Relaxed structures from a DFT study of Au on Si's site next to Sb on Si's site in Si (Fd-3m)

They can include metastable forms and reference structures, such as a clean host or a free molecule. Learned potentials proposed many of the starting structures, and made any amorphous part.

A periodic cell (AuSbSi214, charge +1, net moment 1 μB), relaxed in HSE06:
216
Lattice="16.3327 0 0 0 0 16.3327 0 -16.3327 0" pbc="T T T"
Si 0.844 -15.713 0.705
Si 6.136 -15.652 0.685
Si 11.532 -15.658 0.7
Si 3.418 -12.928 0.682
Si 8.842 -12.924 0.681
Si 14.3 -12.924 0.685
Si 0.681 -10.21 0.68
Si 6.124 -10.208 0.683
Si 11.573 -10.209 0.679
Si 3.405 -7.493 0.686
Si 8.849 -7.496 0.685
Si 14.294 -7.488 0.685
Si 0.689 -4.777 0.694
Si 6.142 -4.778 0.688
Si 11.554 -4.777 0.69
Si 3.459 -2.063 0.702
Si 8.844 -2.046 0.685
Si 14.235 -2.145 0.785
Si 15.652 -14.369 1.979
Si 4.771 -14.296 2.043
Si 2.04 -11.58 2.033
Si 7.483 -11.567 2.044
Si 4.762 -8.855 2.046
Si 10.214 -8.852 2.044
Si 15.655 -8.849 2.044
Si 7.495 -6.138 2.05
Si 12.933 -6.127 2.045
Si 10.202 -3.407 2.046
Si 7.489 -0.684 2.048
Si 10.187 -14.286 2.059
Si 12.935 -11.566 2.051
Si 2.049 -6.135 2.052
Si 4.797 -3.424 2.063
Si 15.662 -3.443 2.082
Si 2.117 -0.723 2.093
Si 12.91 -0.681 2.054
Si 3.442 -15.655 3.434
Si 8.838 -15.654 3.415
Si 14.296 -15.671 3.399
Si 0.683 -12.969 3.367
Si 6.126 -12.929 3.404
Si 11.571 -12.933 3.403
Si 3.399 -10.218 3.403
Si 8.848 -10.209 3.402
Si 14.295 -10.207 3.407
Si 0.684 -7.494 3.409
Si 6.124 -7.493 3.407
Si 11.572 -7.489 3.404
Si 3.409 -4.771 3.41
Si 8.848 -4.772 3.411
Si 14.292 -4.794 3.433
Si 0.689 -2.055 3.417
Si 11.553 -2.051 3.417
Si 6.142 -2.049 3.417
Si 15.654 -11.591 4.743
Si 2.042 -14.303 4.758
Si 7.48 -14.29 4.768
Si 12.937 -14.296 4.756
Si 4.762 -11.572 4.763
Si 10.208 -11.569 4.761
Si 2.044 -8.855 4.766
Si 7.488 -8.85 4.765
Si 12.933 -8.848 4.766
Si 4.766 -6.132 4.771
Si 10.214 -6.128 4.767
Si 15.659 -6.143 4.782
Si 2.049 -3.413 4.774
Si 7.495 -3.411 4.777
Si 12.933 -3.406 4.766
Si 4.783 -0.693 4.783
Si 10.201 -0.681 4.774
Si 15.658 -0.689 4.766
Si 0.682 -15.656 6.125
Si 6.125 -15.651 6.129
Si 11.574 -15.654 6.12
Si 3.398 -12.931 6.119
Si 8.846 -12.927 6.12
Si 14.293 -12.933 6.118
Si 0.681 -10.219 6.116
Si 6.124 -10.209 6.124
Si 11.566 -10.206 6.12
Si 3.402 -7.491 6.13
Si 8.847 -7.486 6.125
Si 14.291 -7.491 6.13
Si 0.684 -4.77 6.133
Si 6.124 -4.768 6.132
Si 11.572 -4.765 6.128
Si 3.405 -2.047 6.132
Si 8.849 -2.046 6.135
Si 14.294 -2.046 6.127
Si 4.761 -14.29 7.479
Si 10.208 -14.289 7.473
Si 15.655 -14.29 7.481
Si 2.042 -11.57 7.483
Si 7.485 -11.568 7.483
Si 12.932 -11.564 7.474
Si 4.765 -8.848 7.487
Si 10.208 -8.846 7.485
Si 15.657 -8.841 7.48
Si 2.044 -6.127 7.494
Si 7.488 -6.126 7.489
Si 12.933 -6.127 7.487
Si 4.762 -3.407 7.494
Si 10.214 -3.405 7.491
Si 15.655 -3.405 7.488
Si 2.043 -0.683 7.487
Si 7.475 -0.684 7.478
Si 12.931 -0.682 7.482
Si 3.407 -15.653 8.84
Si 8.825 -15.645 8.815
Si 14.29 -15.649 8.838
Si 0.679 -12.928 8.843
Si 6.117 -12.925 8.839
Si 11.564 -12.921 8.832
Si 3.399 -10.205 8.844
Si 8.844 -10.204 8.843
Si 14.286 -10.187 8.826
Si 6.124 -7.485 8.848
Si 11.566 -7.481 8.845
Si 8.848 -4.763 8.848
Si 14.295 -4.768 8.846
Si 0.681 -2.041 8.849
Si 6.124 -2.044 8.847
Si 11.573 -2.04 8.848
Si 0.681 -7.477 8.859
Si 3.399 -4.765 8.857
Si 2.053 -14.288 10.197
Si 7.482 -14.285 10.193
Si 12.923 -14.285 10.187
Si 4.761 -11.564 10.203
Si 10.208 -11.562 10.201
Si 15.653 -11.534 10.173
Si 2.042 -8.844 10.209
Si 7.485 -8.844 10.207
Si 12.932 -8.835 10.203
Si 4.762 -6.124 10.211
Si 10.208 -6.122 10.208
Si 15.654 -6.104 10.23
Si 2.04 -3.394 10.219
Si 7.483 -3.405 10.206
Si 12.935 -3.412 10.205
Si 4.77 -0.675 10.204
Si 10.164 -0.682 10.162
Si 15.65 -0.674 10.202
Si 11.491 -15.626 11.496
Si 14.271 -12.873 11.512
Si 0.698 -15.658 11.553
Si 6.134 -15.649 11.559
Si 3.407 -12.928 11.567
Si 8.833 -12.916 11.555
Si 0.679 -10.204 11.567
Si 6.117 -10.2 11.564
Si 11.564 -10.193 11.56
Si 3.398 -7.48 11.57
Si 8.846 -7.481 11.566
Si 14.293 -7.479 11.572
Si 6.126 -4.765 11.568
Si 11.571 -4.764 11.572
Si 0.683 -4.728 11.608
Si 3.418 -2.043 11.567
Si 8.842 -2.042 11.563
Si 14.3 -2.046 11.562
Si 15.719 -14.166 12.805
Si 12.761 -0.757 12.779
Si 4.787 -14.279 12.918
Si 10.179 -14.28 12.919
Si 2.053 -11.558 12.927
Si 7.482 -11.554 12.924
Si 12.923 -11.548 12.924
Si 4.761 -8.84 12.929
Si 10.208 -8.834 12.928
Si 15.655 -8.842 12.929
Si 2.042 -6.119 12.942
Si 7.48 -6.129 12.929
Si 12.937 -6.116 12.935
Si 4.771 -3.404 12.935
Si 10.188 -3.42 12.925
Si 2.075 -0.658 12.935
Si 7.485 -0.681 12.924
Si 15.652 -3.34 13.008
Sb 14.187 -15.6 14.238
Si 3.449 -15.646 14.284
Si 8.834 -15.647 14.286
Si 0.698 -12.914 14.297
Si 6.134 -12.92 14.288
Si 11.491 -12.857 14.265
Si 3.407 -10.201 14.292
Si 8.825 -10.176 14.284
Si 14.29 -10.199 14.288
Si 0.682 -7.486 14.295
Si 6.125 -7.49 14.29
Si 11.574 -7.48 14.293
Si 3.442 -4.794 14.294
Si 8.838 -4.776 14.293
Si 14.296 -4.759 14.31
Si 11.532 -2.061 14.297
Si 6.136 -2.046 14.291
Si 0.845 -2.066 14.351
Si 2.074 -14.297 15.63
Si 4.769 -11.565 15.647
Si 15.65 -11.563 15.646
Si 10.189 -0.677 15.648
Si 7.485 -14.285 15.653
Si 12.761 -14.14 15.729
Si 10.164 -11.523 15.654
Si 2.043 -8.848 15.654
Si 7.475 -8.839 15.655
Si 12.931 -8.843 15.654
Si 4.783 -6.144 15.665
Si 10.201 -6.134 15.652
Si 15.658 -6.127 15.661
Si 2.117 -3.454 15.694
Si 7.489 -3.409 15.655
Si 12.911 -3.414 15.653
Au 15.698 -0.778 15.749
Si 4.785 -0.686 15.657

A periodic cell (AuSbSi214, net moment 2 μB), relaxed in HSE06:
216
Lattice="16.3327 0 0 0 0 16.3327 0 -16.3327 0" pbc="T T T"
Si 6.124 -15.653 0.681
Si 11.553 -15.661 0.697
Si 3.406 -12.927 0.678
Si 8.843 -12.928 0.679
Si 14.3 -12.914 0.697
Si 0.681 -10.208 0.681
Si 6.127 -10.207 0.681
Si 11.567 -10.204 0.679
Si 3.407 -7.491 0.684
Si 8.846 -7.487 0.681
Si 14.292 -7.485 0.682
Si 0.689 -4.774 0.688
Si 6.13 -4.768 0.684
Si 11.566 -4.767 0.678
Si 3.413 -2.049 0.688
Si 8.847 -2.042 0.681
Si 0.766 -15.654 0.765
Si 14.292 -2.127 0.765
Si 4.763 -14.294 2.043
Si 15.661 -14.303 2.042
Si 2.04 -11.573 2.04
Si 7.484 -11.569 2.042
Si 4.765 -8.851 2.044
Si 10.208 -8.845 2.042
Si 15.653 -8.846 2.042
Si 2.046 -6.133 2.046
Si 7.49 -6.126 2.044
Si 12.933 -6.123 2.043
Si 4.771 -3.407 2.046
Si 10.212 -3.401 2.04
Si 7.485 -0.681 2.042
Si 12.942 -0.689 2.042
Si 10.197 -14.291 2.051
Si 12.93 -11.558 2.051
Si 15.662 -3.448 2.087
Si 2.088 -0.69 2.088
Si 3.434 -15.657 3.434
Si 8.839 -15.653 3.409
Si 14.295 -15.656 3.403
Si 0.679 -12.927 3.406
Si 6.123 -12.93 3.4
Si 11.57 -12.931 3.403
Si 3.403 -10.212 3.402
Si 8.846 -10.207 3.4
Si 14.292 -10.201 3.409
Si 0.684 -7.491 3.407
Si 6.126 -7.487 3.403
Si 11.569 -7.484 3.4
Si 3.405 -4.766 3.405
Si 8.85 -4.764 3.402
Si 14.296 -4.795 3.433
Si 0.689 -2.049 3.412
Si 6.13 -2.045 3.407
Si 11.566 -2.04 3.406
Si 2.043 -14.294 4.762
Si 7.481 -14.29 4.764
Si 12.932 -14.293 4.761
Si 4.763 -11.571 4.762
Si 10.206 -11.567 4.76
Si 15.653 -11.565 4.767
Si 2.044 -8.851 4.765
Si 7.486 -8.847 4.763
Si 12.929 -8.842 4.764
Si 4.765 -6.126 4.765
Si 10.21 -6.124 4.762
Si 15.657 -6.143 4.782
Si 2.046 -3.407 4.771
Si 7.49 -3.405 4.765
Si 12.933 -3.404 4.762
Si 4.783 -0.686 4.782
Si 10.204 -0.681 4.767
Si 15.656 -0.685 4.765
Si 0.682 -15.653 6.124
Si 6.129 -15.651 6.129
Si 11.567 -15.651 6.121
Si 3.401 -12.93 6.122
Si 8.844 -12.926 6.119
Si 14.29 -12.928 6.121
Si 0.682 -10.207 6.126
Si 6.123 -10.207 6.123
Si 11.565 -10.205 6.119
Si 3.403 -7.487 6.125
Si 8.846 -7.484 6.123
Si 14.29 -7.49 6.129
Si 0.684 -4.768 6.13
Si 6.126 -4.764 6.125
Si 11.569 -4.762 6.122
Si 3.407 -2.045 6.13
Si 8.846 -2.043 6.126
Si 14.292 -2.043 6.124
Si 4.764 -14.29 7.481
Si 10.202 -14.289 7.477
Si 15.653 -14.289 7.481
Si 2.043 -11.569 7.484
Si 7.484 -11.567 7.483
Si 12.928 -11.563 7.477
Si 4.763 -8.847 7.485
Si 10.206 -8.845 7.483
Si 15.655 -8.839 7.478
Si 2.044 -6.126 7.49
Si 7.486 -6.124 7.486
Si 12.929 -6.125 7.481
Si 4.765 -3.405 7.49
Si 10.208 -3.404 7.484
Si 15.653 -3.404 7.485
Si 2.043 -0.681 7.485
Si 7.478 -0.683 7.478
Si 12.928 -0.681 7.481
Si 3.409 -15.653 8.839
Si 8.823 -15.646 8.823
Si 14.289 -15.65 8.837
Si 0.68 -12.928 8.843
Si 6.12 -12.926 8.843
Si 11.561 -12.922 8.834
Si 3.401 -10.207 8.846
Si 8.843 -10.204 8.843
Si 14.285 -10.184 8.823
Si 0.682 -7.487 8.845
Si 6.123 -7.484 8.846
Si 11.565 -7.48 8.843
Si 8.846 -4.762 8.846
Si 14.292 -4.77 8.839
Si 0.681 -2.042 8.847
Si 6.127 -2.043 8.845
Si 11.567 -2.041 8.843
Si 3.403 -4.763 8.85
Si 2.052 -14.291 10.197
Si 7.477 -14.289 10.202
Si 12.924 -14.285 10.188
Si 4.76 -11.567 10.206
Si 10.204 -11.565 10.204
Si 15.653 -11.529 10.168
Si 2.043 -8.845 10.207
Si 7.484 -8.845 10.206
Si 12.928 -8.838 10.202
Si 4.763 -6.124 10.209
Si 10.206 -6.121 10.206
Si 15.653 -6.128 10.203
Si 2.04 -3.401 10.211
Si 7.484 -3.404 10.207
Si 12.93 -3.413 10.197
Si 4.767 -0.681 10.203
Si 10.168 -0.681 10.168
Si 15.648 -0.676 10.2
Si 11.505 -15.634 11.504
Si 14.273 -12.866 11.505
Si 0.698 -15.661 11.553
Si 6.122 -15.651 11.567
Si 3.403 -12.931 11.569
Si 8.835 -12.922 11.561
Si 0.68 -10.204 11.567
Si 6.12 -10.205 11.565
Si 11.561 -10.196 11.561
Si 3.401 -7.484 11.568
Si 8.844 -7.481 11.565
Si 14.29 -7.483 11.567
Si 0.679 -4.767 11.566
Si 6.123 -4.762 11.568
Si 11.57 -4.764 11.569
Si 14.3 -2.059 11.553
Si 3.406 -2.04 11.566
Si 8.843 -2.041 11.567
Si 15.72 -14.155 12.793
Si 12.793 -0.749 12.792
Si 4.761 -14.293 12.932
Si 10.188 -14.285 12.923
Si 2.052 -11.558 12.93
Si 7.477 -11.563 12.927
Si 12.924 -11.549 12.923
Si 4.764 -8.842 12.928
Si 10.202 -8.838 12.927
Si 15.653 -8.842 12.927
Si 2.043 -6.123 12.932
Si 7.481 -6.126 12.928
Si 12.932 -6.122 12.932
Si 4.763 -3.404 12.932
Si 10.197 -3.413 12.93
Si 15.661 -3.404 12.941
Si 2.043 -0.689 12.941
Si 7.481 -0.681 12.927
Sb 14.244 -15.606 14.245
Si 3.403 -15.656 14.295
Si 8.838 -15.65 14.288
Si 0.698 -12.914 14.299
Si 6.122 -12.928 14.29
Si 11.505 -12.866 14.273
Si 3.409 -10.201 14.292
Si 8.823 -10.184 14.285
Si 14.289 -10.198 14.288
Si 0.682 -7.485 14.292
Si 6.129 -7.49 14.289
Si 11.567 -7.483 14.29
Si 3.434 -4.795 14.295
Si 8.839 -4.771 14.292
Si 14.295 -4.764 14.295
Si 0.766 -2.127 14.292
Si 11.553 -2.059 14.299
Si 6.124 -2.043 14.292
Si 15.648 -11.562 15.648
Si 10.201 -0.676 15.648
Si 2.043 -14.303 15.66
Si 7.481 -14.289 15.653
Si 12.793 -14.154 15.72
Si 4.767 -11.565 15.652
Si 10.168 -11.529 15.652
Si 2.043 -8.846 15.653
Si 7.478 -8.839 15.654
Si 12.928 -8.842 15.653
Si 4.783 -6.144 15.657
Si 10.204 -6.128 15.652
Si 15.656 -6.126 15.656
Si 2.088 -3.449 15.661
Si 7.485 -3.404 15.653
Si 12.942 -3.404 15.66
Si 4.765 -0.685 15.656
Au 15.76 -0.787 15.759

A periodic cell (AuSbSi214, charge -1, net moment 1 μB), relaxed in HSE06:
216
Lattice="16.3327 0 0 0 0 16.3327 0 -16.3327 0" pbc="T T T"
Si 6.123 -15.651 0.682
Si 11.562 -15.671 0.697
Si 0.828 -15.597 0.694
Si 3.446 -12.885 0.679
Si 8.847 -12.932 0.68
Si 14.31 -12.923 0.698
Si 0.683 -10.207 0.681
Si 6.139 -10.195 0.684
Si 11.57 -10.208 0.68
Si 3.404 -7.487 0.684
Si 8.834 -7.499 0.684
Si 14.29 -7.485 0.682
Si 0.677 -4.764 0.69
Si 6.126 -4.764 0.684
Si 11.525 -4.807 0.679
Si 14.239 -2.189 0.69
Si 3.402 -2.038 0.69
Si 8.846 -2.044 0.681
Si 4.767 -14.287 2.046
Si 10.203 -14.299 2.047
Si 15.702 -14.308 2.017
Si 2.047 -11.566 2.043
Si 7.489 -11.569 2.043
Si 12.938 -11.564 2.047
Si 4.765 -8.846 2.044
Si 10.208 -8.85 2.043
Si 15.653 -8.846 2.043
Si 2.039 -6.127 2.042
Si 7.485 -6.125 2.044
Si 12.926 -6.128 2.046
Si 4.765 -3.399 2.042
Si 10.205 -3.408 2.043
Si 7.485 -0.681 2.042
Si 12.95 -0.73 2.014
Si 15.621 -3.447 2.066
Si 2.086 -0.648 2.066
Si 3.44 -15.658 3.435
Si 8.843 -15.655 3.41
Si 14.31 -15.67 3.357
Si 0.677 -12.924 3.402
Si 6.129 -12.93 3.404
Si 11.575 -12.936 3.398
Si 3.403 -10.205 3.406
Si 8.85 -10.211 3.403
Si 14.294 -10.203 3.41
Si 0.682 -7.488 3.408
Si 6.122 -7.483 3.405
Si 11.568 -7.49 3.404
Si 3.399 -4.76 3.4
Si 8.845 -4.764 3.405
Si 14.297 -4.801 3.435
Si 0.675 -2.035 3.366
Si 6.127 -2.043 3.408
Si 11.565 -2.038 3.401
Si 12.949 -14.31 4.735
Si 2.03 -3.39 4.746
Si 15.657 -0.685 4.746
Si 2.047 -14.29 4.758
Si 7.486 -14.291 4.767
Si 4.764 -11.569 4.763
Si 10.212 -11.573 4.759
Si 15.66 -11.563 4.769
Si 2.044 -8.846 4.768
Si 7.486 -8.847 4.761
Si 12.93 -8.847 4.767
Si 4.76 -6.121 4.764
Si 10.208 -6.125 4.763
Si 15.651 -6.148 4.787
Si 7.485 -3.404 4.767
Si 12.929 -3.407 4.757
Si 4.787 -0.679 4.787
Si 10.203 -0.688 4.767
Si 0.681 -15.654 6.113
Si 6.135 -15.651 6.135
Si 11.577 -15.654 6.11
Si 3.401 -12.929 6.123
Si 8.85 -12.929 6.121
Si 14.293 -12.938 6.11
Si 0.682 -10.203 6.13
Si 6.124 -10.206 6.123
Si 11.568 -10.211 6.121
Si 3.401 -7.481 6.127
Si 8.845 -7.485 6.123
Si 14.29 -7.496 6.135
Si 0.682 -4.759 6.119
Si 6.12 -4.762 6.127
Si 11.568 -4.762 6.122
Si 3.398 -2.043 6.119
Si 8.843 -2.043 6.13
Si 14.294 -2.042 6.113
Si 4.765 -14.289 7.482
Si 10.213 -14.294 7.473
Si 15.655 -14.293 7.477
Si 2.044 -11.568 7.486
Si 7.486 -11.568 7.482
Si 12.932 -11.574 7.473
Si 4.763 -8.844 7.485
Si 10.207 -8.847 7.482
Si 15.655 -8.841 7.485
Si 2.04 -6.116 7.486
Si 7.483 -6.124 7.485
Si 12.928 -6.126 7.482
Si 4.755 -3.401 7.486
Si 10.207 -3.405 7.485
Si 15.651 -3.4 7.481
Si 2.039 -0.68 7.481
Si 7.481 -0.683 7.485
Si 12.932 -0.683 7.477
Si 3.407 -15.653 8.839
Si 14.292 -15.653 8.839
Si 8.834 -15.649 8.824
Si 0.68 -12.931 8.842
Si 6.122 -12.926 8.843
Si 11.568 -12.929 8.837
Si 3.401 -10.204 8.846
Si 8.845 -10.206 8.844
Si 14.288 -10.196 8.824
Si 0.679 -7.479 8.844
Si 6.121 -7.482 8.847
Si 11.565 -7.483 8.843
Si 8.843 -4.762 8.846
Si 14.292 -4.768 8.838
Si 0.678 -2.039 8.848
Si 6.118 -2.04 8.845
Si 11.57 -2.041 8.842
Si 3.396 -4.756 8.853
Si 2.05 -14.293 10.2
Si 7.484 -14.29 10.199
Si 12.929 -14.29 10.196
Si 4.762 -11.566 10.206
Si 10.208 -11.569 10.202
Si 15.653 -11.538 10.175
Si 2.042 -8.838 10.204
Si 7.484 -8.845 10.206
Si 12.928 -8.845 10.198
Si 4.759 -6.12 10.208
Si 10.205 -6.123 10.206
Si 15.653 -6.123 10.207
Si 2.035 -3.396 10.22
Si 7.477 -3.403 10.204
Si 12.932 -3.411 10.199
Si 4.761 -0.681 10.208
Si 10.177 -0.682 10.175
Si 15.648 -0.677 10.209
Si 11.518 -15.644 11.519
Si 14.283 -12.879 11.519
Si 0.7 -15.659 11.563
Si 6.125 -15.649 11.562
Si 3.405 -12.929 11.568
Si 8.84 -12.925 11.561
Si 0.682 -10.2 11.562
Si 6.12 -10.203 11.567
Si 11.564 -10.201 11.561
Si 3.397 -7.477 11.569
Si 8.842 -7.481 11.567
Si 14.288 -7.487 11.561
Si 0.667 -4.757 11.577
Si 6.116 -4.758 11.569
Si 11.568 -4.766 11.568
Si 14.298 -2.061 11.563
Si 3.394 -2.028 11.578
Si 8.838 -2.043 11.562
Si 15.717 -14.172 12.821
Si 12.811 -0.745 12.821
Si 4.767 -14.293 12.928
Si 10.193 -14.288 12.925
Si 2.054 -11.551 12.925
Si 7.482 -11.565 12.926
Si 12.927 -11.554 12.925
Si 4.763 -8.837 12.927
Si 10.203 -8.843 12.925
Si 15.653 -8.842 12.925
Si 2.039 -6.116 12.934
Si 7.475 -6.124 12.926
Si 12.931 -6.129 12.928
Si 4.755 -3.4 12.934
Si 10.189 -3.415 12.925
Si 7.48 -0.681 12.926
Si 15.662 -3.391 12.965
Si 2.027 -0.692 12.967
Si 8.839 -15.653 14.289
Sb 14.297 -15.658 14.301
Si 3.405 -15.643 14.295
Si 0.711 -12.907 14.298
Si 6.126 -12.925 14.289
Si 11.516 -12.876 14.278
Si 3.413 -10.195 14.291
Si 8.827 -10.188 14.286
Si 14.291 -10.2 14.289
Si 0.679 -7.482 14.292
Si 6.125 -7.486 14.291
Si 11.564 -7.487 14.289
Si 3.42 -4.781 14.303
Si 8.834 -4.774 14.291
Si 14.281 -4.768 14.294
Si 0.715 -2.079 14.34
Si 11.546 -2.072 14.298
Si 6.12 -2.04 14.292
Si 15.652 -11.563 15.647
Si 10.202 -0.681 15.647
Si 7.483 -14.289 15.652
Si 2.105 -14.237 15.666
Si 12.811 -14.172 15.714
Si 4.792 -11.54 15.652
Si 10.175 -11.536 15.652
Si 2.042 -8.843 15.652
Si 7.478 -8.839 15.652
Si 12.928 -8.844 15.652
Si 10.179 -6.153 15.652
Si 4.775 -6.136 15.656
Si 15.651 -6.123 15.655
Si 12.876 -3.467 15.665
Si 2.067 -3.428 15.66
Si 7.482 -3.403 15.651
Si 4.761 -0.68 15.655
Au 15.778 -0.804 15.91
